Relaxed surfaces of Cu2CdSiTe4 (I-42m)

Miller indices refer to the conventional cell with roughly a = 6.2 Å, c = 12.0 Å. A slab's termination, or an adsorbate's site, needn't be the most stable one. Unless it was free, the lattice is the bulk crystal's, which may come from another functional.

A (102) slab (8 Cd, 16 Cu, 8 Si and 32 Te atoms), relaxed in r2SCAN+rVV10 with the first 18 atoms held:
64
Lattice="6.1183 0 0 0 16.9932 0 0 0 29.5769" pbc="T T F"
Te 1.408 6.209 11.773
Te 4.467 8.267 13.558
Cd 3.059 1.888 13.727
Te 4.711 4.181 13.727
Cu 3.059 6.136 13.727
Si 3.059 10.385 13.727
Cu 3.059 14.633 13.727
Te 4.711 16.588 13.727
Te 4.467 12.502 13.896
Te 1.408 14.561 15.681
Cu 0 3.933 15.85
Te 1.651 5.888 15.85
Cd 0 8.182 15.85
Te 1.651 10.475 15.85
Cu 0 12.43 15.85
Si 0 16.678 15.85
Te 1.408 1.803 16.019
Te 4.467 3.861 17.803
Te 1.888 2.391 6.948
Te 1.441 6.459 7.114
Te 1.541 10.599 7.276
Te 1.779 14.744 7.34
Cu 0.569 4.248 7.941
Cd 0.574 0.248 7.965
Si 0.437 8.536 7.979
Cu 0.45 12.727 8.035
Cu 2.836 2.023 9.276
Cu 2.957 10.565 9.432
Te 4.462 12.634 9.353
Te 4.717 3.896 9.476
Cd 3.049 6.131 9.462
Te 4.627 8.576 9.522
Si 3.106 14.79 9.463
Te 4.425 16.961 9.639
Te 1.429 1.996 11.437
Si 6.105 4.086 11.602
Cu 6.11 8.332 11.613
Te 1.631 10.303 11.611
Cd 0.019 12.632 11.622
Te 1.673 14.914 11.59
Cu 6.106 16.867 11.577
Cu 3.051 1.737 17.964
Si 3.046 5.984 17.975
Cu 3.047 10.196 18
Te 4.732 12.149 17.987
Cd 3.079 14.431 17.955
Te 4.69 16.76 17.966
Te 4.488 8.074 18.14
Te 1.366 10.102 19.938
Te 1.568 1.493 20.055
Cd 6.108 3.939 20.114
Te 1.658 6.174 20.101
Si 0.047 12.273 20.114
Cu 6.016 16.498 20.145
Te 1.403 14.429 20.224
Cu 5.895 8.047 20.301
Cu 3.509 14.336 21.542
Si 3.496 1.534 21.598
Cu 3.628 5.821 21.636
Cd 3.633 9.822 21.612
Te 4.838 12.319 22.237
Te 4.6 16.464 22.301
Te 4.5 3.61 22.463
Te 4.947 7.679 22.629
